Relaxed crystal structures

Sb2(HPO3)3 (P-1), relaxed in r2SCAN+rVV10:
{"group": "P-1", "cell": {"a": 7.212, "b": 8.275, "c": 9.123, "alpha": 65.92, "beta": 79.13, "gamma": 68.56}, "sites": [["Sb", "2i", 0.0061, 0.4992, 0.2273], ["Sb", "2i", 0.3157, 0.8393, 0.9202], ["H", "2i", 0.1534, 0.0141, 0.2811], ["H", "2i", 0.4327, 0.1558, 0.5127], ["H", "2i", 0.4846, 0.4829, 0.3976], ["P", "2i", 0.2315, 0.2166, 0.5601], ["P", "2i", 0.2388, 0.1126, 0.138], ["P", "2i", 0.4491, 0.5043, 0.7596], ["O", "2i", 0.1108, 0.2612, 0.4165], ["O", "2i", 0.1312, 0.323, 0.0905], ["O", "2i", 0.182, 0.0561, 0.7001], ["O", "2i", 0.1965, 0.392, 0.5929], ["O", "2i", 0.2071, 0.061, 0.0038], ["O", "2i", 0.2188, 0.5933, 0.7595], ["O", "2i", 0.4577, 0.0561, 0.1758], ["O", "2i", 0.4653, 0.3802, 0.1955], ["O", "2i", 0.4879, 0.7031, 0.1352]]}

AlPO4 (P-3), relaxed in r2SCAN+rVV10:
{"group": "P-3", "cell": {"a": 12.481, "c": 8.731}, "sites": [["Al", "2d", "1/3", "2/3", 0.6841], ["Al", "6g", 0.5358, 0.6756, 0.1024], ["P", "2d", "1/3", "2/3", 0.3147], ["P", "6g", 0.3205, 0.4605, 0.8908], ["O", "2d", "1/3", "2/3", 0.4878], ["O", "6g", 0.6423, 0.6333, 0.1603], ["O", "6g", 0.4221, 0.5603, 0.9903], ["O", "6g", 0.6055, 0.8072, 0.9859], ["O", "6g", 0.4619, 0.6975, 0.2582], ["O", "6g", 0.301, 0.5211, 0.7497]]}

Be(H2PO2)2 (I-42d), relaxed in r2SCAN+rVV10:
{"group": "I-42d", "cell": {"a": 9.398, "c": 12.441}, "sites": [["Be", "4a", 0, 0, 0], ["P", "8d", 0.0422, 0.25, 0.125], ["O", "16e", 0.954, 0.1351, 0.0725], ["H", "16e", 0.1343, 0.1889, 0.2015]]}

BeP2O4F4 (I-42d), relaxed in r2SCAN+rVV10:
{"group": "I-42d", "cell": {"a": 8.783, "c": 14.328}, "sites": [["Be", "4a", 0, 0, 0], ["P", "8d", 0.0573, 0.25, 0.125], ["O", "16e", 0.9679, 0.1475, 0.0638], ["F", "16e", 0.1694, 0.1556, 0.1838]]}

MgP2O4F4 (I-4), relaxed in r2SCAN+rVV10:
{"group": "I-4", "cell": {"a": 6.788, "c": 16.975}, "sites": [["Mg", "2a", 0, 0, 0], ["Mg", "2c", 0, 0.5, 0.25], ["P", "8g", 0.2682, 0.2197, 0.1384], ["O", "8g", 1.1571, 0.1651, 0.0668], ["O", "8g", 1.2053, 0.3918, 0.1855], ["F", "8g", 0.2811, 0.0378, 0.193], ["F", "8g", 0.4868, 0.2463, 0.1164]]}

BeP2O4F4 (I4122), relaxed in r2SCAN+rVV10:
{"group": "I4_122", "cell": {"a": 10.335, "c": 20.547}, "sites": [["Be", "8d", 0.15, 0.15, 0], ["P", "8e", 0.8591, 0.1409, 0], ["P", "8f", 0.1275, 0.25, 0.125], ["O", "16g", 0.2011, 0.2223, 0.0647], ["O", "16g", 0.9966, 0.1773, 0.9918], ["F", "16g", 0.0312, 0.1384, 0.1377], ["F", "16g", 0.8015, 0.2179, 0.0569]]}

BeP2O4F4 (I-4), relaxed in r2SCAN+rVV10:
{"group": "I-4", "cell": {"a": 8.999, "c": 13.799}, "sites": [["Be", "2a", 0, 0, 0], ["Be", "2c", 0, 0.5, 0.25], ["P", "8g", 0.05, 0.2342, 0.1405], ["O", "8g", 0.0278, 0.8555, 0.0662], ["O", "8g", 0.0371, 0.643, 0.1841], ["F", "8g", 0.1098, 0.1315, 0.2207], ["F", "8g", 0.1969, 0.2949, 0.0995]]}

BeP2O4F4 (Cc), relaxed in r2SCAN+rVV10:
{"group": "Cc", "cell": {"a": 9.313, "b": 10.805, "c": 7.321, "beta": 127.94}, "sites": [["Be", "4a", 0, 0.1469, 0], ["P", "4a", 0.1035, 0.0922, 0.7183], ["P", "4a", 0.1195, 0.3769, 0.2526], ["O", "4a", 0.084, 0.0446, 0.2036], ["O", "4a", 0.1196, 0.1556, 0.9099], ["O", "4a", 0.2932, 0.3944, 0.2875], ["O", "4a", 0.4915, 0.2211, 0.5932], ["F", "4a", 0.0153, 0.4998, 0.6725], ["F", "4a", 0.1596, 0.3622, 0.4888], ["F", "4a", 0.2686, 0.129, 0.7312], ["F", "4a", 0.4486, 0.3492, -0.0145]]}

BeP2O4F4 (P41212), relaxed in r2SCAN+rVV10:
{"group": "P4_12_12", "cell": {"a": 5.014, "c": 22.183}, "sites": [["Be", "4a", 0.0142, 0.0142, 0], ["P", "8b", 0.5272, 0.0675, 0.0649], ["O", "8b", 0.3119, -0.0294, 0.0249], ["O", "8b", 0.8024, -0.0294, 0.0539], ["F", "8b", 0.4569, 0.0014, 0.1307], ["F", "8b", 0.5233, 0.3743, 0.0664]]}
